Relaxed structures: In0.1875Ga0.8125As0.25Sb0.75/AlSb on GaSb(001)

Each layer is strained to the substrate's lattice, and an alloy is one quasirandom cell.

A superlattice of the two layers (Al24As6Ga19In5Sb42), relaxed in r2SCAN:
96
Lattice="8.6394 0 0 0 8.6394 0 0 0 36.7707" pbc="T T T"
Ga 0.034 4.304 0.665
Ga 4.295 4.279 0.671
In 0.124 0.009 0.767
Ga 4.202 0.051 0.815
Sb 6.486 4.216 2.137
Sb 2.168 4.322 2.233
Sb 6.415 0.11 2.262
As 2.234 0.027 2.361
Ga 2.203 6.556 3.718
Ga 2.117 2.12 3.764
Ga 6.563 2.2 3.832
In 6.446 6.444 3.775
As 0.029 2.236 5.179
Sb 4.323 2.161 5.284
Sb 0.107 6.406 5.299
Sb 4.224 6.493 5.418
Ga 0.04 4.184 6.748
In 0.012 0.133 6.78
Ga 4.294 4.275 6.843
Ga 4.308 0.056 6.884
Sb 6.487 4.268 8.321
Sb 6.416 0.045 8.442
Sb 2.159 4.246 8.351
Sb 2.223 0.056 8.463
Ga 2.179 6.438 9.82
Ga 6.455 6.451 9.839
Ga 2.185 2.191 9.997
Ga 6.446 2.183 10
As 0.022 2.229 11.267
Sb 0.01 6.399 11.295
As 4.283 2.161 11.382
Sb 4.301 6.463 11.413
Ga 0.023 4.194 12.742
In 0.101 0.104 12.826
Ga 4.298 4.174 12.818
Ga 4.21 0.132 12.863
Sb 6.403 0.14 14.332
Sb 6.51 4.167 14.261
Sb 2.133 4.273 14.334
As 2.229 0.058 14.397
Ga 2.177 6.571 15.732
In 6.467 6.456 15.813
Ga 2.092 2.085 15.875
Ga 6.572 2.171 15.971
As 0.033 2.134 17.345
Sb 4.306 2.163 17.378
Sb 0.115 6.499 17.376
Sb 4.207 6.481 17.413
Al 0.023 0.114 18.812
Al 0.048 4.199 18.772
Al 4.302 0.016 18.922
Al 4.273 4.308 18.921
Sb 2.131 0.036 20.439
Sb 6.511 0.015 20.392
Sb 2.118 4.285 20.447
Sb 6.518 4.308 20.351
Al 6.486 2.172 21.948
Al 2.128 6.483 21.947
Al 6.512 6.472 21.919
Al 2.152 2.158 22.018
Sb 4.337 2.164 23.519
Sb 8.621 2.163 23.535
Sb 4.327 6.476 23.463
Sb 8.632 6.479 23.521
Al 4.325 8.627 25.046
Al 4.323 4.333 25.052
Al 8.634 4.324 25.075
Al 8.632 8.638 25.069
Sb 2.163 4.322 26.612
Sb 6.473 4.324 26.617
Sb 2.162 8.638 26.607
Sb 6.475 8.637 26.613
Al 2.157 2.16 28.166
Al 6.479 2.158 28.162
Al 2.155 6.481 28.165
Al 6.48 6.482 28.161
Sb 4.322 2.155 29.712
Sb 8.633 2.164 29.729
Sb 4.323 6.488 29.703
Sb 8.631 6.475 29.718
Al 4.334 4.327 31.241
Al 8.62 4.328 31.29
Al 4.323 8.636 31.265
Al 8.631 8.632 31.271
Sb 2.184 4.339 32.782
Sb 2.161 8.622 32.808
Sb 6.473 8.634 32.833
Sb 6.448 4.329 32.852
Al 2.171 2.173 34.303
Al 6.455 2.149 34.392
Al 2.191 6.468 34.373
Al 6.443 6.495 34.418
Sb 0.035 2.219 35.843
Sb 4.266 2.127 35.921
Sb 0.018 6.415 35.878
Sb 4.295 6.517 36.015
